Relaxed crystal structures

Ba3CdNb2O9 (P-3m1), relaxed in r2SCAN:
{"group": "P-3m1", "cell": {"a": 5.891, "c": 7.273}, "sites": [["Ba", "1a", 0, 0, 0], ["Ba", "2d", "1/3", "2/3", 0.3323], ["Cd", "1b", 0, 0, 0.5], ["Nb", "2d", "1/3", "2/3", 0.8299], ["O", "3e", 0.5, 0, 0], ["O", "6i", 0.1766, 0.8234, 0.6859]]}

Ba3SrSb2O9 (P-1), no spin, relaxed in r2SCAN:
{"group": "P-1", "cell": {"a": 6.125, "b": 6.087, "c": 15.51, "alpha": 91.89, "beta": 92.65, "gamma": 118}, "sites": [["Sr", "2i", 0.0558, 0.9963, 0.2482], ["Ba", "2i", 0.3122, 0.6305, 0.8993], ["Ba", "2i", 0.3548, 0.6745, 0.6056], ["Ba", "1a", 0, 0, 0], ["Ba", "1b", 0, 0, 0.5], ["Sb", "2i", 0.2809, 0.6214, 0.3401], ["Sb", "2i", 0.3827, 0.7095, 0.1604], ["O", "2i", 0.0606, 0.5503, 0.2208], ["O", "2i", 0.0784, 0.2828, 0.3721], ["O", "2i", 0.0684, 0.7472, 0.3842], ["O", "2i", 0.2609, 0.4576, 0.0653], ["O", "2i", 0.294, 0.9417, 0.1065], ["O", "2i", 0.2741, 0.1377, 0.8686], ["O", "2i", 0.4749, 0.2741, 0.5628], ["O", "2i", 0.4521, 0.4928, 0.2525], ["O", "2i", 0.4713, 0.9364, 0.2754]]}

Ba3MgTaNbO9 (P3m1), relaxed in r2SCAN:
{"group": "P3m1", "cell": {"a": 5.783, "c": 7.101}, "sites": [["Ba", "1a", 0, 0, 0], ["Ba", "1b", "1/3", "2/3", 0.3362], ["Ba", "1c", "2/3", "1/3", 0.667], ["Mg", "1a", 0, 0, 0.5028], ["Ta", "1b", "1/3", "2/3", 0.8237], ["Nb", "1c", "2/3", "1/3", 0.1797], ["O", "3d", 0.1718, 0.8282, 0.6748], ["O", "3d", 0.4993, 0.5007, 0.9996], ["O", "3d", 0.8282, 0.1718, 0.3249]]}

Ba2ZnTeO6 (C2/m), relaxed in r2SCAN:
{"group": "C2/m", "cell": {"a": 10.107, "b": 5.834, "c": 10.176, "beta": 109.72}, "sites": [["Ba", "4i", 0.1288, 0, 0.3841], ["Ba", "4i", 0.2769, 0, 0.843], ["Zn", "4i", 0.4074, 0, 0.2089], ["Te", "2a", 0, 0, 0], ["Te", "2d", 0, 0.5, 0.5], ["O", "4i", 0.616, 0, 0.3838], ["O", "8j", 0.384, 0.2291, 0.377], ["O", "4i", 0.2012, 0, 0.098], ["O", "8j", 0.4775, 0.2677, 0.1258]]}
